Relaxed structures from a DFT study of an O vacancy holding one H in amorphous In-Ga oxide (In:Ga = 1:1)

They can include metastable forms and reference structures, such as a clean host or a free molecule. Learned potentials proposed many of the starting structures, and made any amorphous part.

A periodic cell (Ga36HIn36O107, charge +1), relaxed in HSE06:
180
Lattice="13.1988 0 0 0 13.1988 0 0 0 13.1988" pbc="T T T"
O 6.3 3.479 0.028
Ga 7.43 12.216 0.083
In 4.833 10.004 0.246
O 0.578 3.831 0.274
In 6.889 7.495 0.37
In 12.198 9.841 0.358
Ga 10.426 12.957 0.393
Ga 6.029 1.639 0.47
Ga 5.036 4.696 0.47
O 8.925 6.934 0.69
O 3.008 8.939 0.714
O 2.361 6.074 0.756
In 12.353 5.112 0.894
O 1.444 11.784 1.044
O 11.767 11.807 0.965
O 11.043 3.517 1.242
O 13.022 1.22 1.288
In 9.018 2.881 1.304
O 3.611 3.654 1.291
O 6.502 9.214 1.407
O 9.72 0.907 1.609
O 5.696 6.023 1.582
O 4.81 0.846 1.676
O 0.522 9.201 1.661
O 3.967 11.115 1.687
O 11.978 6.914 1.758
Ga 0.005 12.662 1.754
Ga 10.179 7.508 1.903
O 10.648 9.296 1.887
Ga 2.259 10.227 1.885
O 7.087 12.178 1.886
O 7.239 1.992 2.06
Ga 12.121 2.489 2.321
Ga 3.922 2.208 2.48
In 2.762 6.131 2.757
O 8.413 4.193 2.915
Ga 13.079 7.975 2.899
In 5.212 12.21 2.857
O 13.158 3.872 2.957
In 8.306 0.267 3.142
Ga 6.92 9.312 3.153
O 2.355 1.741 3.333
Ga 5.859 6.319 3.448
O 12.992 12.351 3.522
Ga 6.943 3.117 3.594
O 9.873 6.857 3.592
O 4.251 7.226 3.633
O 1.025 6.776 3.676
O 2.323 10.091 3.741
In 10.605 10.329 3.692
O 9.992 12.303 3.705
O 11.519 1.698 3.811
O 5.101 2.69 3.821
Ga 1.384 3.258 3.847
O 7.099 7.594 3.798
O 2.731 4.495 4.025
O 5.611 10.212 4.05
Ga 9.426 5.131 4.087
O 12.421 9.076 4.222
O 8.548 9.742 4.156
Ga 11.49 13.123 4.39
O 6.187 4.858 4.542
O 7.975 1.891 4.594
O 7.066 12.459 4.622
O 4.305 12.937 4.589
In 0.644 10.85 4.736
In 3.971 9.038 4.774
O 10.662 4.275 5.13
In 2.559 0.758 5.208
In 8.767 7.807 5.207
In 4.335 3.799 5.436
O 0.868 2.474 5.487
O 11.628 11.061 5.495
In 11.98 2.635 5.655
O 8.54 5.802 5.695
In 1.353 6.282 5.716
Ga 5.708 13.026 5.741
In 7.539 10.746 5.776
O 2.575 8.016 5.883
O 1.399 12.472 5.903
O 11.516 0.541 6.105
Ga 7.78 1.885 6.422
O 3.327 2.172 6.534
Ga 6.918 5.217 6.486
O 10.266 8.331 6.534
In 12.132 9.117 6.482
O 2.972 5.092 6.554
O 5.031 9.537 6.649
O 6.027 1.338 6.674
O 0.15 4.789 6.701
O 5.472 6.712 6.69
O 0.821 10.117 6.743
Ga 9.82 4.352 6.789
O 8.161 3.595 6.87
O 7.666 8.825 6.853
O 5.571 4.101 7.079
O 0.173 7.513 7.073
O 9.061 11.275 7.212
O 6.311 11.816 7.164
In 1.7 3.379 7.331
In 11.021 12.115 7.267
O 11 3.009 7.448
O 3.728 12.554 7.391
Ga 6.027 8.232 7.522
Ga 1.884 8.69 7.488
Ga 1.884 11.667 7.496
O 8.749 0.881 7.626
Ga 3.995 6.101 7.711
Ga 4.701 10.974 7.811
O 10.314 5.548 8.105
O 2.972 10.209 8.1
In 4.543 1.152 8.204
In 12.346 5.98 8.168
In 9.4 9.321 8.205
O 11.471 10.238 8.276
O 7.298 5.586 8.38
O 2.74 7.273 8.449
Ga 10.205 1.737 8.456
In 7.832 12.386 8.668
O 11.244 0.26 8.916
H 2.31 3.949 8.916
Ga 5.946 4.203 8.935
O 0.856 1.973 9.013
Ga 8.855 6.114 9.098
O 0.952 12.057 9.067
O 4.62 2.894 9.202
O 4.654 5.511 9.347
O 5.818 8.18 9.356
O 1.214 9.135 9.504
O 6.253 0.324 9.627
O 0.422 5.216 9.697
O 12.323 7.461 9.737
O 9.272 7.805 9.655
O 8.21 10.46 9.691
O 4.975 10.824 9.721
Ga 1.472 0.462 9.855
O 3.318 0.593 9.947
In 12.83 10.43 9.905
O 9.574 2.464 10.013
In 1.355 7.062 10.023
Ga 0.77 3.481 10.128
In 3.087 9.791 10.215
O 6.855 3.435 10.42
O 8.87 12.995 10.422
Ga 10.697 13.091 10.63
In 6.562 9.616 10.682
In 7.738 1.535 10.753
O 8.962 5.396 10.831
In 4.952 6.811 10.867
O 11.161 11.301 10.865
In 4.803 12.663 11.043
In 3.955 2.707 11.074
O 12.364 3.08 11.052
O 3.052 7.784 11.215
In 10.482 3.881 11.273
O 1.963 3.054 11.546
Ga 12.145 7.219 11.512
In 9.479 10.335 11.463
O 0.972 0.203 11.661
In 9.393 7.2 11.836
O 3.186 11.227 11.757
Ga 7.441 4.398 11.867
O 8.119 8.868 12.021
O 0.35 10.397 11.958
O 3.937 4.768 12.141
O 6.536 6.004 12.097
O 0.651 7.181 12.132
O 5.448 8.485 12.148
O 11.178 0.729 12.195
O 4.831 1.252 12.189
O 11.06 8.64 12.165
O 11.268 5.756 12.253
O 6.124 11.33 12.256
Ga 1.513 11.764 12.382
In 13.129 1.863 12.516
O 8.889 3.455 12.552
O 7.402 0.785 12.724
Ga 2.215 7.648 12.947
O 9.169 11.677 13.038
Ga 2.319 4.278 13.123

A periodic cell (Ga36HIn36O107, charge +1), relaxed in r2SCAN:
180
Lattice="13.1988 0 0 0 13.1988 0 0 0 13.1988" pbc="T T T"
O 6.292 3.477 0.077
O 0.547 3.99 0.111
Ga 7.499 12.258 0.103
In 12.396 9.74 0.253
In 4.853 10.081 0.27
In 6.934 7.539 0.353
Ga 10.509 12.968 0.384
Ga 6.029 1.64 0.502
Ga 5.099 4.771 0.538
O 2.485 6.136 0.516
O 8.96 6.937 0.672
O 3.039 9.042 0.776
O 11.852 11.772 0.87
In 12.355 5.115 1.062
O 1.551 11.907 1.055
O 10.984 3.529 1.188
O 13.006 1.237 1.256
In 8.952 2.897 1.272
O 6.537 9.264 1.411
O 9.788 0.946 1.589
O 5.823 6.122 1.605
O 4.803 0.95 1.734
Ga 0.025 12.66 1.726
O 3.891 4.034 1.768
O 11.978 6.945 1.842
O 10.683 9.313 1.8
O 4.041 11.199 1.75
Ga 10.185 7.539 1.912
O 0.541 9.463 1.854
O 7.133 12.221 1.896
Ga 2.33 10.331 1.956
O 7.242 1.98 2.12
Ga 11.982 2.416 2.27
Ga 4.02 2.345 2.59
In 2.865 5.885 2.566
O 13.084 3.822 2.861
O 8.325 4.239 2.895
Ga 13.166 8.019 2.875
In 5.277 12.3 2.922
In 8.362 0.302 3.16
Ga 6.929 9.311 3.158
O 2.4 1.818 3.296
Ga 5.848 6.316 3.485
O 1.155 6.774 3.47
O 13.04 12.403 3.511
O 9.817 6.88 3.589
In 10.63 10.318 3.63
Ga 6.947 3.115 3.666
O 4.187 7.112 3.656
O 10.019 12.301 3.674
O 11.431 1.687 3.799
Ga 1.307 3.237 3.801
O 2.404 10.127 3.814
O 7.056 7.612 3.878
O 5.158 2.571 4.037
Ga 9.335 5.165 4.077
O 8.568 9.76 4.131
O 5.667 10.199 4.142
O 2.546 4.546 4.22
O 12.425 9.022 4.248
Ga 11.517 13.105 4.407
O 8.061 1.933 4.634
O 6.142 4.853 4.618
O 6.992 12.546 4.605
O 4.245 12.933 4.632
In 0.636 10.822 4.71
In 3.96 8.964 4.802
O 10.551 4.274 5.103
In 2.478 0.751 5.165
In 8.757 7.832 5.219
O 0.805 2.318 5.378
In 4.295 3.792 5.513
In 1.434 6.221 5.519
O 11.652 11.085 5.458
In 11.922 2.696 5.591
O 8.495 5.815 5.736
In 7.462 10.766 5.72
Ga 5.638 13.053 5.794
O 1.362 12.438 5.909
O 2.599 7.925 5.983
O 11.498 0.578 6.106
O 0.036 4.701 6.281
Ga 7.77 1.892 6.443
O 10.269 8.302 6.548
In 12.14 9.078 6.464
O 3.249 2.16 6.567
Ga 6.88 5.219 6.566
O 6 1.381 6.709
O 2.908 5.013 6.722
O 5.436 6.712 6.739
O 4.983 9.538 6.684
O 0.837 10.042 6.729
Ga 9.75 4.384 6.786
O 7.656 8.855 6.836
O 8.092 3.611 6.932
O 0.17 7.404 7.01
In 1.558 3.358 7.176
O 5.479 4.154 7.209
O 9.039 11.305 7.158
O 6.285 11.829 7.173
In 11.012 12.139 7.253
O 11.016 3.076 7.444
O 3.707 12.533 7.425
Ga 6.029 8.258 7.501
Ga 1.887 11.591 7.458
O 8.774 0.905 7.624
Ga 1.787 8.571 7.597
Ga 3.994 6.074 7.765
Ga 4.673 10.955 7.873
In 12.399 5.79 7.96
O 10.307 5.547 8.119
In 4.492 1.191 8.213
In 9.389 9.354 8.179
O 2.935 10.159 8.195
O 11.454 10.245 8.252
O 7.245 5.618 8.449
Ga 10.213 1.794 8.452
O 2.783 7.235 8.564
In 7.837 12.422 8.649
O 0.999 1.902 8.794
O 0.897 4.648 8.829
O 11.285 0.334 8.912
Ga 5.827 4.183 9.046
O 0.941 12.018 9.025
Ga 8.834 6.155 9.104
O 4.373 2.945 9.274
O 6.001 8.238 9.339
O 4.571 5.528 9.544
O 1.023 8.985 9.464
O 6.255 0.39 9.619
O 9.396 7.815 9.632
O 8.292 10.515 9.691
O 5.011 10.828 9.739
Ga 1.466 0.4 9.785
O 12.703 6.69 9.881
In 12.822 10.468 9.883
O 3.309 0.513 9.965
O 9.535 2.571 9.97
Ga 0.563 3.274 9.955
In 1.637 6.434 10.116
In 2.799 9.823 10.292
O 8.893 13.054 10.411
O 6.761 3.425 10.454
Ga 10.725 13.161 10.627
In 6.632 9.731 10.702
In 7.768 1.583 10.78
In 4.999 7.102 10.783
O 12.25 3.088 10.929
O 8.838 5.471 10.878
O 11.22 11.389 10.866
In 4.88 12.588 11.019
In 3.738 2.363 11.124
In 10.42 3.986 11.277
H 4.158 4.806 11.319
O 3.018 7.913 11.268
O 1.761 2.972 11.359
In 9.572 10.349 11.472
O 0.978 0.273 11.606
Ga 12.323 7.202 11.562
In 9.515 7.247 11.828
O 3.249 11.263 11.793
Ga 7.362 4.437 11.87
O 11.143 8.711 11.923
O 0.52 10.498 11.868
O 8.174 8.878 12.016
O 11.199 0.813 12.189
O 3.89 4.391 12.165
O 6.268 5.942 12.175
O 5.516 8.58 12.16
O 4.825 1.112 12.258
Ga 1.87 4.836 12.318
O 11.275 5.808 12.285
O 6.214 11.353 12.27
Ga 1.592 11.89 12.403
In 13.141 1.965 12.502
O 8.818 3.45 12.505
O 0.357 7.822 12.741
O 7.436 0.836 12.76
Ga 2.176 7.815 12.976
O 9.227 11.715 13.027

A periodic cell (Ga36HIn36O107, charge +1), relaxed in HSE06:
180
Lattice="13.1988 0 0 0 13.1988 0 0 0 13.1988" pbc="T T T"
O 6.266 3.474 0.06
O 0.535 3.988 0.105
Ga 7.482 12.274 0.078
In 12.401 9.738 0.251
In 4.89 10.056 0.3
In 6.949 7.525 0.356
Ga 10.494 12.953 0.375
Ga 6.014 1.647 0.492
O 2.481 6.146 0.539
Ga 5.095 4.766 0.558
O 8.972 6.956 0.666
O 3.051 9.056 0.752
O 11.836 11.764 0.863
In 12.34 5.104 1.045
O 1.541 11.895 1.035
O 13.011 1.222 1.239
O 11 3.511 1.223
In 8.971 2.885 1.297
O 6.551 9.237 1.425
O 9.742 0.917 1.571
O 5.843 6.112 1.608
O 4.785 0.988 1.736
O 4.048 11.198 1.737
Ga 0.016 12.643 1.71
O 3.884 4.055 1.791
O 10.701 9.295 1.821
O 0.549 9.443 1.835
O 11.988 6.921 1.852
Ga 10.199 7.527 1.918
Ga 2.332 10.327 1.939
O 7.093 12.25 1.867
O 7.238 1.99 2.111
Ga 12.042 2.421 2.279
Ga 4.01 2.371 2.615
In 2.856 5.897 2.587
O 13.124 3.825 2.854
O 8.353 4.208 2.928
Ga 13.167 8.019 2.876
In 5.251 12.331 2.898
In 8.34 0.281 3.146
Ga 6.919 9.291 3.177
O 2.402 1.849 3.349
Ga 5.854 6.311 3.49
O 1.166 6.796 3.494
O 13.022 12.366 3.488
O 9.818 6.864 3.589
O 4.197 7.115 3.65
In 10.619 10.307 3.631
O 10.002 12.284 3.648
Ga 6.954 3.102 3.669
O 11.47 1.653 3.779
O 2.405 10.117 3.797
Ga 1.309 3.267 3.856
O 7.067 7.596 3.885
O 5.156 2.609 4.046
Ga 9.36 5.152 4.096
O 8.563 9.748 4.138
O 2.555 4.57 4.248
O 12.437 9.04 4.24
O 5.653 10.166 4.151
Ga 11.504 13.067 4.384
O 8.035 1.892 4.632
O 6.156 4.863 4.633
O 6.984 12.509 4.589
O 4.257 12.956 4.618
In 0.649 10.825 4.694
In 3.954 8.961 4.805
O 10.581 4.249 5.109
In 2.502 0.771 5.189
In 8.762 7.821 5.219
O 0.778 2.355 5.42
O 11.633 11.089 5.441
In 4.311 3.811 5.541
In 1.447 6.246 5.536
In 11.889 2.622 5.598
O 8.524 5.811 5.743
In 7.467 10.752 5.721
Ga 5.645 13.031 5.786
O 1.389 12.444 5.878
O 2.607 7.931 6.003
O 11.461 0.544 6.08
O 0.081 4.776 6.312
Ga 7.759 1.889 6.443
In 12.136 9.106 6.448
O 10.265 8.339 6.528
O 3.238 2.185 6.578
Ga 6.908 5.203 6.572
O 5.999 1.352 6.709
O 2.936 5.016 6.748
O 4.976 9.525 6.697
O 0.838 10.066 6.704
Ga 9.787 4.375 6.79
O 5.441 6.698 6.779
O 7.657 8.849 6.833
O 8.131 3.602 6.903
O 0.16 7.458 7.018
In 1.551 3.394 7.189
O 5.534 4.11 7.209
O 9.026 11.303 7.164
O 6.287 11.81 7.161
In 10.988 12.13 7.246
O 11.009 3.037 7.443
Ga 1.883 11.604 7.442
O 3.717 12.542 7.412
Ga 6.035 8.257 7.508
O 8.743 0.906 7.64
Ga 1.764 8.592 7.605
Ga 3.98 6.112 7.787
Ga 4.669 10.955 7.867
In 12.43 5.84 7.973
O 10.348 5.541 8.114
In 4.497 1.2 8.208
In 9.39 9.356 8.174
O 2.928 10.179 8.185
O 11.453 10.258 8.232
O 7.283 5.606 8.442
Ga 10.183 1.785 8.468
O 2.744 7.238 8.579
In 7.822 12.408 8.645
O 0.994 1.926 8.8
O 11.248 0.318 8.903
O 0.887 4.652 8.853
Ga 5.836 4.193 9.047
O 0.922 12.054 8.989
Ga 8.869 6.151 9.095
O 4.408 2.934 9.296
O 5.995 8.24 9.348
O 4.585 5.542 9.544
O 1.02 9.048 9.454
O 6.237 0.371 9.613
O 9.416 7.815 9.612
O 8.281 10.506 9.69
O 5.01 10.825 9.733
Ga 1.463 0.415 9.769
O 3.304 0.526 9.944
O 12.742 6.719 9.892
In 12.818 10.508 9.863
O 9.528 2.553 10.001
Ga 0.554 3.279 9.973
In 1.654 6.403 10.142
In 2.808 9.814 10.271
O 6.793 3.436 10.448
O 8.866 13.056 10.393
Ga 10.693 13.144 10.619
In 7.73 1.566 10.748
In 6.624 9.732 10.702
In 5.017 7.102 10.794
O 11.179 11.369 10.825
O 8.869 5.474 10.868
O 12.244 3.093 10.952
In 4.852 12.58 11.011
In 3.725 2.356 11.12
In 10.409 3.977 11.29
H 4.149 4.805 11.344
O 3.039 7.922 11.262
O 1.763 2.974 11.365
In 9.561 10.33 11.47
O 0.974 0.283 11.588
Ga 12.331 7.21 11.569
O 3.204 11.277 11.734
In 9.521 7.24 11.825
Ga 7.364 4.433 11.882
O 11.136 8.696 11.946
O 0.457 10.532 11.864
O 8.177 8.862 11.993
O 11.196 0.78 12.178
O 4.801 1.101 12.249
O 3.883 4.391 12.185
O 6.287 5.948 12.172
O 5.535 8.576 12.171
Ga 1.875 4.833 12.344
O 11.289 5.808 12.28
O 6.19 11.349 12.269
Ga 1.569 11.89 12.381
In 13.134 1.95 12.495
O 8.834 3.523 12.565
O 7.408 0.847 12.73
O 0.376 7.837 12.724
Ga 2.19 7.814 12.969
O 9.203 11.715 13

A periodic cell (Ga36HIn36O107, charge +1), relaxed in r2SCAN:
180
Lattice="13.1988 0 0 0 13.1988 0 0 0 13.1988" pbc="T T T"
O 6.261 3.502 0.042
O 0.597 3.958 0.115
Ga 7.487 12.261 0.107
In 6.926 7.548 0.347
In 12.375 9.755 0.263
In 4.84 10.09 0.287
Ga 10.503 12.97 0.393
Ga 6.036 1.661 0.503
Ga 4.987 4.727 0.52
O 2.34 6.168 0.608
O 8.961 6.939 0.67
O 3.021 9.056 0.791
O 11.842 11.78 0.905
In 12.393 5.108 1.019
O 1.569 11.909 1.098
O 11 3.525 1.162
O 13.013 1.233 1.271
In 8.959 2.898 1.263
O 6.534 9.276 1.416
O 5.751 6.117 1.53
O 9.778 0.948 1.604
O 4.797 0.949 1.728
Ga 0.031 12.66 1.745
O 3.867 4.023 1.844
O 12.002 6.924 1.843
O 10.703 9.297 1.804
O 4.058 11.155 1.835
Ga 10.204 7.52 1.897
O 0.537 9.476 1.877
O 7.131 12.234 1.906
Ga 2.333 10.313 2.005
O 7.226 2.003 2.11
Ga 11.98 2.42 2.267
Ga 4.014 2.325 2.617
In 2.853 5.892 2.606
O 13.085 3.821 2.866
O 8.354 4.227 2.881
Ga 13.148 8.028 2.88
In 5.282 12.344 2.93
In 8.355 0.306 3.174
Ga 6.942 9.294 3.156
O 2.394 1.787 3.317
Ga 5.861 6.305 3.408
O 1.167 6.835 3.528
O 13.049 12.399 3.531
O 9.864 6.873 3.587
In 10.631 10.313 3.63
Ga 6.938 3.125 3.66
O 4.208 7.105 3.675
O 10.011 12.294 3.685
O 11.445 1.675 3.797
Ga 1.301 3.208 3.795
O 7.11 7.566 3.791
O 2.404 10.041 3.875
Ga 9.376 5.154 4.048
O 5.152 2.539 4.065
O 8.58 9.743 4.138
O 2.506 4.543 4.234
O 5.716 10.133 4.229
O 12.411 9.025 4.259
Ga 11.514 13.095 4.411
O 6.152 4.842 4.539
O 8.041 1.933 4.635
O 6.968 12.534 4.615
In 0.636 10.82 4.723
O 4.227 12.9 4.654
In 4 8.932 4.844
O 10.582 4.257 5.084
In 2.476 0.743 5.195
In 8.769 7.815 5.204
O 0.813 2.315 5.396
In 4.285 3.782 5.519
In 1.336 6.165 5.505
O 11.656 11.089 5.471
In 11.93 2.67 5.597
O 8.514 5.794 5.693
In 7.458 10.74 5.721
Ga 5.611 13.005 5.833
O 1.361 12.424 5.935
O 11.486 0.572 6.109
O 2.743 7.742 6.135
O 0.009 4.682 6.312
Ga 7.758 1.884 6.449
Ga 6.903 5.203 6.475
O 10.265 8.303 6.55
In 12.126 9.091 6.47
O 3.248 2.156 6.592
O 2.908 5.003 6.717
O 5.476 6.717 6.654
O 0.86 10.006 6.721
O 6.012 1.316 6.752
Ga 9.791 4.366 6.766
O 4.954 9.452 6.771
O 8.155 3.588 6.943
O 7.662 8.819 6.851
O 0.174 7.404 7.005
O 5.621 4.019 7.087
In 1.558 3.35 7.203
O 9.028 11.29 7.163
O 6.275 11.766 7.187
Ga 3.76 6.508 7.332
In 10.99 12.14 7.261
O 11.043 3.067 7.457
Ga 1.905 11.609 7.491
O 3.723 12.523 7.45
O 8.774 0.885 7.623
Ga 6.076 8.2 7.572
Ga 1.702 8.589 7.7
Ga 4.665 10.921 7.905
In 12.4 5.788 7.989
O 10.316 5.565 8.071
In 4.495 1.232 8.248
In 9.385 9.354 8.187
O 2.909 10.156 8.228
O 11.46 10.254 8.261
Ga 10.211 1.785 8.444
O 7.258 5.637 8.379
O 2.718 7.269 8.649
In 7.816 12.41 8.659
O 1.01 1.917 8.81
O 0.901 4.663 8.844
O 11.273 0.32 8.918
Ga 5.942 4.202 8.904
Ga 8.853 6.138 9.077
O 0.975 12.062 9.058
O 4.376 3.071 9.23
O 4.61 5.585 9.328
O 5.906 8.137 9.4
H 3.913 4.926 9.492
O 0.987 9.034 9.518
O 6.251 0.406 9.627
O 9.358 7.809 9.621
O 8.234 10.489 9.69
Ga 1.533 0.446 9.827
O 4.987 10.817 9.772
O 12.666 6.723 9.886
In 12.817 10.542 9.912
O 3.363 0.607 9.987
O 9.56 2.533 9.989
Ga 0.61 3.289 9.991
In 1.576 6.423 10.196
In 2.818 9.812 10.33
O 6.765 3.44 10.401
O 8.874 13.031 10.424
Ga 10.705 13.176 10.639
In 6.577 9.664 10.708
In 7.772 1.583 10.785
O 8.91 5.43 10.824
O 12.286 3.087 10.95
In 4.908 6.963 10.903
O 11.184 11.396 10.881
In 4.865 12.629 11.039
In 3.912 2.61 11.176
O 1.844 2.991 11.347
In 10.443 3.959 11.297
O 2.98 7.901 11.315
In 9.525 10.357 11.471
O 1.003 0.288 11.633
Ga 12.274 7.23 11.573
Ga 7.355 4.435 11.847
In 9.465 7.23 11.811
O 3.248 11.283 11.819
O 11.084 8.712 11.932
O 0.493 10.545 11.903
O 8.14 8.876 12.018
O 6.445 6.032 12.066
O 11.198 0.815 12.203
O 3.895 4.578 12.183
O 5.456 8.56 12.187
O 4.847 1.182 12.25
O 11.288 5.799 12.303
O 6.189 11.364 12.286
Ga 1.986 4.805 12.374
Ga 1.599 11.905 12.442
In 13.182 1.969 12.521
O 8.803 3.442 12.493
O 0.312 7.884 12.732
O 7.445 0.843 12.769
Ga 2.122 7.832 13.021
O 9.217 11.712 13.047

A periodic cell (Ga36HIn36O107, charge +1), relaxed in HSE06:
180
Lattice="13.1988 0 0 0 13.1988 0 0 0 13.1988" pbc="T T T"
O 6.246 3.507 0.04
O 0.591 3.968 0.117
Ga 7.478 12.287 0.078
In 12.39 9.751 0.261
In 4.887 10.075 0.321
In 6.941 7.53 0.35
Ga 10.495 12.96 0.384
Ga 6.027 1.676 0.488
Ga 4.976 4.725 0.535
O 2.381 6.184 0.618
O 8.976 6.962 0.665
O 3.039 9.084 0.76
O 11.835 11.773 0.891
In 12.372 5.098 1.003
O 1.565 11.901 1.079
O 11.011 3.509 1.195
O 13.017 1.221 1.253
In 8.973 2.888 1.285
O 6.553 9.246 1.432
O 5.774 6.106 1.533
O 9.74 0.923 1.587
O 4.769 1.008 1.719
Ga 0.026 12.646 1.729
O 12.012 6.907 1.846
O 10.728 9.283 1.826
O 4.077 11.158 1.835
O 3.867 4.058 1.88
Ga 10.218 7.512 1.904
O 0.551 9.46 1.859
O 7.09 12.277 1.87
Ga 2.343 10.315 1.989
O 7.22 2.01 2.103
Ga 12.031 2.423 2.274
Ga 3.999 2.365 2.643
In 2.847 5.904 2.625
O 13.113 3.821 2.864
O 8.377 4.197 2.913
Ga 13.15 8.029 2.875
In 5.251 12.421 2.887
In 8.339 0.285 3.16
Ga 6.942 9.258 3.176
O 2.393 1.818 3.365
Ga 5.87 6.291 3.413
O 1.171 6.848 3.541
O 13.034 12.36 3.508
O 9.873 6.856 3.589
In 10.625 10.303 3.633
Ga 6.943 3.112 3.665
O 4.221 7.104 3.671
O 9.999 12.277 3.66
O 11.48 1.644 3.779
Ga 1.297 3.235 3.846
O 7.136 7.533 3.788
O 2.413 10.036 3.859
O 5.146 2.57 4.077
Ga 9.394 5.142 4.065
O 8.583 9.725 4.143
O 2.506 4.565 4.26
O 12.429 9.039 4.253
O 5.731 10.061 4.272
Ga 11.505 13.061 4.389
O 8.015 1.89 4.63
O 6.167 4.843 4.559
O 6.947 12.498 4.587
O 4.231 12.927 4.634
In 0.652 10.818 4.709
In 3.997 8.922 4.847
O 10.6 4.233 5.092
In 2.49 0.76 5.215
In 8.78 7.803 5.205
O 0.785 2.344 5.433
In 1.332 6.186 5.513
O 11.641 11.087 5.456
In 11.897 2.608 5.602
In 4.295 3.789 5.551
O 8.537 5.792 5.704
In 7.446 10.72 5.712
Ga 5.613 12.987 5.817
O 1.384 12.425 5.906
O 11.452 0.54 6.083
O 2.737 7.743 6.134
O 0.029 4.74 6.339
Ga 7.742 1.878 6.446
Ga 6.925 5.185 6.485
O 10.266 8.331 6.534
In 12.125 9.115 6.456
O 3.232 2.174 6.605
O 6 1.297 6.742
O 2.92 5.002 6.735
O 5.471 6.707 6.695
O 0.865 10.022 6.704
Ga 9.812 4.357 6.771
O 7.661 8.813 6.844
O 4.932 9.437 6.794
O 8.17 3.582 6.904
O 0.165 7.445 7.011
O 5.639 4.01 7.107
In 1.541 3.379 7.213
O 9.011 11.287 7.161
O 6.271 11.753 7.169
Ga 3.744 6.523 7.327
In 10.965 12.13 7.25
O 3.726 12.527 7.438
O 11.023 3.029 7.45
Ga 1.9 11.618 7.479
O 8.738 0.889 7.637
Ga 6.078 8.203 7.574
Ga 1.685 8.605 7.712
Ga 4.659 10.922 7.903
In 12.42 5.832 8.003
O 10.346 5.552 8.074
In 4.497 1.236 8.244
In 9.384 9.357 8.177
O 2.901 10.173 8.23
O 11.458 10.265 8.241
O 7.288 5.62 8.378
Ga 10.179 1.774 8.458
O 2.698 7.267 8.647
In 7.802 12.395 8.649
O 0.992 1.936 8.811
O 11.234 0.304 8.907
Ga 5.948 4.21 8.924
O 0.884 4.664 8.862
O 0.954 12.09 9.026
Ga 8.879 6.139 9.073
O 4.411 3.053 9.262
O 4.627 5.58 9.386
O 5.932 8.151 9.405
O 0.984 9.082 9.51
O 6.234 0.387 9.613
H 3.937 4.926 9.57
O 9.385 7.812 9.6
O 8.235 10.486 9.689
Ga 1.521 0.459 9.812
O 4.994 10.818 9.765
O 12.709 6.744 9.896
In 12.811 10.572 9.892
O 3.35 0.612 9.966
O 9.549 2.519 10.012
Ga 0.585 3.292 10
In 1.603 6.394 10.207
In 2.812 9.815 10.319
O 6.806 3.449 10.402
O 8.848 13.036 10.401
Ga 10.675 13.161 10.631
In 7.736 1.567 10.748
In 6.583 9.681 10.71
O 8.932 5.446 10.82
O 11.152 11.38 10.84
In 4.943 7.001 10.897
O 12.269 3.098 10.975
In 4.84 12.623 11.024
In 3.872 2.585 11.181
O 1.817 2.976 11.349
In 10.424 3.958 11.302
O 3.012 7.918 11.302
In 9.526 10.34 11.471
O 0.993 0.295 11.616
Ga 12.295 7.235 11.58
In 9.482 7.229 11.81
O 3.208 11.304 11.761
Ga 7.349 4.432 11.868
O 0.446 10.573 11.894
O 11.093 8.7 11.951
O 8.153 8.865 11.996
O 6.44 6.032 12.068
O 11.194 0.787 12.189
O 4.836 1.167 12.234
O 3.872 4.508 12.225
O 5.488 8.571 12.197
O 11.303 5.804 12.297
O 6.171 11.369 12.286
Ga 1.991 4.804 12.396
Ga 1.578 11.908 12.421
In 13.181 1.966 12.514
O 8.821 3.522 12.552
O 7.428 0.865 12.737
O 0.344 7.893 12.719
Ga 2.152 7.833 13.009
O 9.199 11.718 13.019
